Relaxed structures: Im-3m Na(100) on P63/mcm Zr5Ge3(10-10)

8 cells of Na(100) on 3 of Zr5Ge3(10-10), with [001] along [1-210]; the film is strained by +0.3% and −3.6% in the plane and +2.7% along its normal. The learned potential PET-MAD placed the film on the substrate, for up to three pairs of terminations. DFT then relaxed up to 6 Å on each side of the interface, with the rest of the substrate held and the rest of the film rigid, and the same atoms of each slab alone.

The interface (Ge36Na48Zr60), relaxed in r2SCAN+rVV10:
144
Lattice="0 8.0616 0 -16.7831 0 0 0 0 38.4" pbc="T T F"
Ge -12.588 2.456 6.614
Ge -6.994 2.456 6.614
Ge -1.4 2.456 6.614
Ge -15.386 5.614 6.614
Ge -9.791 5.614 6.614
Ge -4.197 5.614 6.614
Zr -13.984 0.002 6.964
Zr -11.189 0.009 6.963
Zr -8.39 0.002 6.964
Zr -5.595 0.009 6.963
Zr -2.796 0.002 6.964
Zr 0 0.009 6.963
Zr -15.382 3.02 7.48
Zr -9.788 3.02 7.48
Zr -4.193 3.02 7.48
Zr -12.587 5.054 7.468
Zr -6.992 5.054 7.468
Zr -1.398 5.054 7.468
Ge -15.384 0.918 9.278
Ge -9.79 0.918 9.278
Ge -4.195 0.918 9.278
Zr -12.589 2.017 9.323
Zr -6.994 2.017 9.323
Zr -1.4 2.017 9.323
Zr -15.386 6.045 9.323
Zr -9.792 6.045 9.323
Zr -4.198 6.045 9.323
Ge -12.586 7.144 9.277
Ge -6.992 7.144 9.277
Ge -1.397 7.144 9.277
Zr -15.386 3.014 11.061
Zr -9.792 3.014 11.061
Zr -4.198 3.014 11.061
Zr -12.589 5.05 11.06
Zr -6.995 5.05 11.06
Zr -1.4 5.05 11.06
Zr -13.986 0 11.624
Zr -11.189 0 11.624
Zr -8.392 0 11.624
Zr -5.594 0 11.624
Zr -2.797 0 11.624
Zr 0 0 11.624
Ge -12.587 2.468 12.005
Ge -6.993 2.468 12.005
Ge -1.399 2.468 12.005
Ge -15.384 5.594 12.005
Ge -9.79 5.594 12.005
Ge -4.196 5.594 12.005
Ge -15.384 1.563 13.571
Ge -9.79 1.563 13.571
Ge -4.196 1.563 13.571
Ge -12.587 6.498 13.571
Ge -6.993 6.498 13.571
Ge -1.399 6.498 13.571
Zr -13.986 4.031 13.952
Zr -11.189 4.031 13.952
Zr -8.392 4.031 13.952
Zr -5.594 4.031 13.952
Zr -2.797 4.031 13.952
Zr 0 4.031 13.952
Zr -12.587 1.014 14.517
Zr -6.993 1.016 14.518
Zr -1.401 1.013 14.519
Zr -15.385 7.046 14.516
Zr -9.792 7.049 14.517
Zr -4.194 7.048 14.516
Zr -15.384 2.04 16.272
Zr -9.788 2.042 16.282
Zr -4.196 2.043 16.279
Ge -12.587 3.131 16.29
Ge -6.994 3.143 16.285
Ge -1.398 3.13 16.292
Ge -15.385 4.921 16.285
Ge -9.79 4.935 16.292
Ge -4.196 4.933 16.289
Zr -12.588 6.023 16.28
Zr -6.993 6.026 16.273
Zr -1.397 6.023 16.282
Zr -12.597 0.959 17.933
Zr -6.986 0.976 17.913
Zr -1.388 0.958 17.94
Zr -15.381 7.089 17.912
Zr -9.778 7.107 17.94
Zr -4.202 7.105 17.93
Zr -16.778 4.022 18.636
Zr -13.99 4.023 18.632
Zr -11.19 4.034 18.638
Zr -8.386 4.045 18.636
Zr -5.599 4.044 18.632
Zr -2.798 4.032 18.638
Ge -15.384 1.552 18.985
Ge -9.784 1.579 19.021
Ge -4.204 1.575 19.013
Ge -12.597 6.492 19.015
Ge -6.992 6.515 18.986
Ge -1.392 6.489 19.02
Na -7.122 1.105 21.027
Na -12.313 1.313 21.045
Na -1.666 1.337 21.05
Na -10.061 6.748 21.049
Na -3.941 6.779 21.038
Na -15.489 6.983 21.024
Na -15.375 2.69 21.824
Na -4.427 3.114 21.838
Na -12.817 4.972 21.838
Na -6.984 5.396 21.824
Na -9.662 3.237 21.878
Na -1.271 4.87 21.866
Na -5.115 0.202 23.89
Na -9.257 0.323 23.926
Na -0.855 7.782 23.926
Na -13.511 7.901 23.892
Na -7.081 2.746 24.833
Na -15.473 5.348 24.823
Na -11.734 2.463 24.96
Na -3.336 5.638 24.953
Na -2.707 2.294 25.097
Na -11.099 5.805 25.089
Na -15.63 2.037 25.419
Na -7.239 6.065 25.408
Na -13.483 0.021 27.46
Na -9.287 0.021 27.46
Na -5.092 0.021 27.46
Na -0.896 0.021 27.46
Na -13.483 4.051 27.46
Na -9.287 4.051 27.46
Na -5.092 4.051 27.46
Na -0.896 4.051 27.46
Na -15.579 2.037 29.585
Na -11.383 2.037 29.585
Na -7.188 2.037 29.585
Na -2.992 2.037 29.585
Na -15.579 6.068 29.585
Na -11.383 6.068 29.585
Na -7.188 6.068 29.585
Na -2.992 6.068 29.585
Na -13.477 0.024 31.807
Na -9.281 0.024 31.807
Na -5.085 0.024 31.807
Na -0.889 0.024 31.807
Na -13.477 4.055 31.807
Na -9.281 4.055 31.807
Na -5.085 4.055 31.807
Na -0.889 4.055 31.807

The strained slab of Im-3m Na(100) alone (Na48), relaxed in r2SCAN+rVV10:
48
Lattice="0 8.0616 0 -16.7831 0 0 0 0 24" pbc="T T F"
Na -15.58 2.037 6.59
Na -11.384 2.037 6.59
Na -7.188 2.037 6.59
Na -2.992 2.037 6.59
Na -15.58 6.068 6.59
Na -11.384 6.068 6.59
Na -7.188 6.068 6.59
Na -2.992 6.068 6.59
Na -13.486 0.02 8.81
Na -9.291 0.02 8.81
Na -5.095 0.02 8.81
Na -0.899 0.02 8.81
Na -13.486 4.051 8.81
Na -9.291 4.051 8.81
Na -5.095 4.051 8.81
Na -0.899 4.051 8.81
Na -15.587 2.034 10.937
Na -11.391 2.034 10.937
Na -7.195 2.034 10.937
Na -2.999 2.034 10.937
Na -15.587 6.064 10.937
Na -11.391 6.064 10.937
Na -7.195 6.064 10.937
Na -2.999 6.064 10.937
Na -13.488 0.018 13.063
Na -9.292 0.018 13.063
Na -5.096 0.018 13.063
Na -0.901 0.018 13.063
Na -13.488 4.048 13.063
Na -9.292 4.048 13.063
Na -5.096 4.048 13.063
Na -0.901 4.048 13.063
Na -15.584 2.034 15.188
Na -11.388 2.034 15.188
Na -7.192 2.034 15.188
Na -2.997 2.034 15.188
Na -15.584 6.065 15.188
Na -11.388 6.065 15.188
Na -7.192 6.065 15.188
Na -2.997 6.065 15.188
Na -13.481 0.021 17.41
Na -9.286 0.021 17.41
Na -5.09 0.021 17.41
Na -0.894 0.021 17.41
Na -13.481 4.052 17.41
Na -9.286 4.052 17.41
Na -5.09 4.052 17.41
Na -0.894 4.052 17.41

The interface (Ge36Na48Zr60), relaxed in r2SCAN+rVV10:
144
Lattice="0 8.0616 0 -16.7831 0 0 0 0 38.4" pbc="T T F"
Ge -12.588 3.056 6.849
Ge -6.994 3.056 6.849
Ge -1.399 3.056 6.849
Ge -15.383 5.006 6.849
Ge -9.788 5.006 6.849
Ge -4.194 5.006 6.849
Zr -15.389 2.218 6.882
Zr -9.795 2.218 6.882
Zr -4.2 2.218 6.882
Zr -12.59 5.842 6.883
Zr -6.996 5.842 6.883
Zr -1.402 5.842 6.883
Zr -12.587 0.999 8.571
Zr -6.993 0.999 8.571
Zr -1.399 0.999 8.571
Zr -15.385 7.061 8.572
Zr -9.791 7.061 8.572
Zr -4.196 7.061 8.572
Zr -13.986 4.029 9.177
Zr -11.189 4.031 9.176
Zr -8.392 4.029 9.177
Zr -5.595 4.031 9.176
Zr -2.797 4.029 9.177
Zr 0 4.031 9.176
Ge -15.384 1.563 9.51
Ge -9.79 1.563 9.51
Ge -4.195 1.563 9.51
Ge -12.586 6.497 9.511
Ge -6.992 6.497 9.511
Ge -1.397 6.497 9.511
Ge -12.586 2.457 11.087
Ge -6.991 2.457 11.087
Ge -1.397 2.457 11.087
Ge -15.382 5.602 11.089
Ge -9.788 5.602 11.089
Ge -4.194 5.602 11.089
Zr -13.986 0 11.47
Zr -11.189 0 11.47
Zr -8.392 0 11.47
Zr -5.594 0 11.47
Zr -2.797 0 11.47
Zr 0 0 11.47
Zr -15.384 3.007 12.025
Zr -9.79 3.007 12.025
Zr -4.196 3.007 12.025
Zr -12.587 5.054 12.025
Zr -6.993 5.054 12.025
Zr -1.399 5.054 12.025
Ge -15.384 0.904 13.798
Ge -9.79 0.904 13.798
Ge -4.196 0.904 13.798
Zr -12.587 1.984 13.798
Zr -6.993 1.984 13.798
Zr -1.399 1.984 13.798
Zr -15.384 6.078 13.798
Zr -9.79 6.078 13.798
Zr -4.196 6.078 13.798
Ge -12.587 7.157 13.798
Ge -6.993 7.157 13.798
Ge -1.399 7.157 13.798
Zr -15.383 3.001 15.558
Zr -9.789 3.002 15.563
Zr -4.195 3 15.561
Zr -12.586 5.063 15.561
Zr -6.992 5.061 15.557
Zr -1.397 5.061 15.562
Zr -13.985 0.001 16.121
Zr -11.188 0 16.126
Zr -8.391 0.001 16.123
Zr -5.593 0 16.12
Zr -2.796 0.001 16.126
Zr 0.001 0.001 16.124
Ge -12.587 2.492 16.481
Ge -6.992 2.492 16.48
Ge -1.398 2.49 16.482
Ge -15.384 5.57 16.48
Ge -9.789 5.572 16.482
Ge -4.195 5.571 16.481
Ge -15.378 1.55 18.088
Ge -4.203 1.55 18.097
Ge -9.788 1.556 18.1
Ge -12.594 6.513 18.095
Ge -6.986 6.513 18.087
Ge -1.396 6.507 18.1
Zr -13.985 4.03 18.492
Zr -11.189 4.038 18.502
Zr -8.389 4.039 18.502
Zr -5.594 4.033 18.493
Zr -2.797 4.025 18.501
Zr 0.001 4.024 18.502
Zr -12.568 1.084 18.903
Zr -7.007 1.084 18.899
Zr -1.401 1.079 18.901
Zr -15.397 6.979 18.899
Zr -9.792 6.983 18.899
Zr -4.176 6.979 18.903
Na -15.214 1.609 20.995
Na -9.733 1.569 21.043
Na -4.42 1.599 21.02
Na -12.804 6.47 21.018
Na -6.824 6.456 20.993
Na -1.34 6.486 21.041
Na -1.424 2.832 21.872
Na -12.445 3.211 21.918
Na -4.062 4.86 21.915
Na -9.816 5.244 21.871
Na -7.101 3.298 21.977
Na -15.482 4.771 21.972
Na -11.71 0.145 23.378
Na -7.543 0.195 23.387
Na -15.938 7.868 23.386
Na -3.295 7.931 23.37
Na -5.231 2.256 25.031
Na -9.657 2.423 24.977
Na -1.267 5.641 24.978
Na -13.624 5.807 25.031
Na -13.991 2.2 25.067
Na -5.589 5.87 25.065
Na -1.188 2.048 25.235
Na -9.586 6.019 25.231
Na -15.907 0.002 27.28
Na -11.711 0.002 27.28
Na -7.516 0.002 27.28
Na -3.32 0.002 27.28
Na -15.907 4.033 27.28
Na -11.711 4.033 27.28
Na -7.516 4.033 27.28
Na -3.32 4.033 27.28
Na -13.807 2.018 29.405
Na -9.612 2.018 29.405
Na -5.416 2.018 29.405
Na -1.22 2.018 29.405
Na -13.807 6.049 29.405
Na -9.612 6.049 29.405
Na -5.416 6.049 29.405
Na -1.22 6.049 29.405
Na -15.901 0.005 31.627
Na -11.705 0.005 31.627
Na -7.509 0.005 31.627
Na -3.313 0.005 31.627
Na -15.901 4.036 31.627
Na -11.705 4.036 31.627
Na -7.509 4.036 31.627
Na -3.313 4.036 31.627

The interface (Ge36Na48Zr60), relaxed in r2SCAN+rVV10:
144
Lattice="0 8.0616 0 -16.7831 0 0 0 0 38.4" pbc="T T F"
Zr -12.587 1.087 6.883
Zr -6.993 1.087 6.883
Zr -1.399 1.087 6.883
Zr -15.384 6.982 6.882
Zr -9.79 6.982 6.882
Zr -4.196 6.982 6.882
Zr -13.982 4.033 7.28
Zr -11.19 4.032 7.279
Zr -8.388 4.033 7.28
Zr -5.596 4.032 7.279
Zr -2.793 4.033 7.28
Zr -0.001 4.032 7.279
Ge -15.381 1.574 7.538
Ge -9.786 1.574 7.538
Ge -4.192 1.574 7.538
Ge -12.582 6.493 7.542
Ge -6.987 6.493 7.542
Ge -1.393 6.493 7.542
Ge -12.587 2.502 9.267
Ge -6.993 2.502 9.267
Ge -1.399 2.502 9.267
Ge -15.383 5.562 9.267
Ge -9.789 5.562 9.267
Ge -4.194 5.562 9.267
Zr -13.986 0.001 9.566
Zr -11.189 0.003 9.566
Zr -8.392 0.001 9.566
Zr -5.594 0.003 9.566
Zr -2.798 0.001 9.566
Zr 0 0.003 9.566
Zr -15.385 2.999 10.174
Zr -9.791 2.999 10.174
Zr -4.197 2.999 10.174
Zr -12.588 5.065 10.175
Zr -6.993 5.065 10.175
Zr -1.399 5.065 10.175
Ge -15.384 0.904 11.928
Ge -9.79 0.904 11.928
Ge -4.196 0.904 11.928
Zr -12.587 1.984 11.928
Zr -6.993 1.984 11.928
Zr -1.399 1.984 11.928
Zr -15.384 6.078 11.928
Zr -9.79 6.078 11.928
Zr -4.196 6.078 11.928
Ge -12.587 7.157 11.928
Ge -6.993 7.157 11.928
Ge -1.399 7.157 11.928
Zr -15.384 3.007 13.701
Zr -9.79 3.007 13.701
Zr -4.196 3.007 13.701
Zr -12.587 5.054 13.701
Zr -6.993 5.054 13.701
Zr -1.399 5.054 13.701
Zr -13.986 0 14.249
Zr -5.595 0 14.249
Zr -2.798 0.003 14.251
Zr 0 0.004 14.251
Zr -11.189 8.058 14.251
Zr -8.391 8.058 14.251
Ge -12.584 2.462 14.64
Ge -6.995 2.462 14.64
Ge -15.387 5.599 14.64
Ge -4.193 5.599 14.64
Ge -1.398 2.459 14.65
Ge -9.79 5.602 14.65
Ge -9.79 1.549 16.199
Ge -15.392 1.568 16.198
Ge -4.188 1.567 16.198
Ge -12.579 6.494 16.198
Ge -7 6.494 16.198
Ge -1.399 6.513 16.199
Zr -13.986 4.031 16.569
Zr -11.184 4.027 16.581
Zr -8.397 4.027 16.582
Zr -5.594 4.031 16.57
Zr -2.792 4.035 16.582
Zr -0.005 4.035 16.581
Zr -12.587 0.991 17.167
Zr -6.993 0.991 17.167
Zr -1.399 1.006 17.233
Zr -15.385 7.071 17.167
Zr -9.79 7.056 17.233
Zr -4.196 7.071 17.167
Zr -9.791 2.095 18.843
Zr -15.344 2.178 18.831
Zr -4.237 2.178 18.832
Zr -12.63 5.885 18.831
Zr -6.952 5.883 18.832
Zr -1.399 5.968 18.843
Ge -12.583 3.094 18.871
Ge -6.997 3.093 18.873
Ge -1.398 3.158 18.935
Ge -9.791 4.905 18.934
Ge -15.389 4.969 18.871
Ge -4.191 4.969 18.872
Na -12.471 0.688 20.579
Na -7.115 0.684 20.578
Na -15.507 7.377 20.578
Na -4.074 7.377 20.58
Na -1.399 1.059 20.983
Na -9.793 7.011 20.974
Na -11.521 4.012 21.478
Na -8.073 4.013 21.477
Na -16.452 4.053 21.478
Na -3.121 4.054 21.478
Na -14.208 1.98 23.024
Na -5.381 1.99 23.011
Na -13.768 6.085 23.019
Na -5.819 6.083 23.015
Na -9.795 1.596 23.115
Na -1.396 6.467 23.118
Na -3.398 4.07 25.149
Na -16.1 0.086 25.175
Na -3.488 0.091 25.163
Na -11.787 3.998 25.151
Na -7.799 3.998 25.15
Na -16.191 4.069 25.151
Na -11.877 7.98 25.172
Na -7.706 7.982 25.169
Na -13.989 2.019 27.33
Na -9.793 2.019 27.33
Na -5.598 2.019 27.33
Na -1.402 2.019 27.33
Na -13.989 6.05 27.33
Na -9.793 6.05 27.33
Na -5.598 6.05 27.33
Na -1.402 6.05 27.33
Na -16.085 0.004 29.454
Na -11.889 0.004 29.454
Na -7.694 0.004 29.454
Na -3.498 0.004 29.454
Na -16.085 4.035 29.454
Na -11.889 4.035 29.454
Na -7.694 4.035 29.454
Na -3.498 4.035 29.454
Na -13.983 2.022 31.677
Na -9.787 2.022 31.677
Na -5.591 2.022 31.677
Na -1.395 2.022 31.677
Na -13.983 6.053 31.677
Na -9.787 6.053 31.677
Na -5.591 6.053 31.677
Na -1.395 6.053 31.677
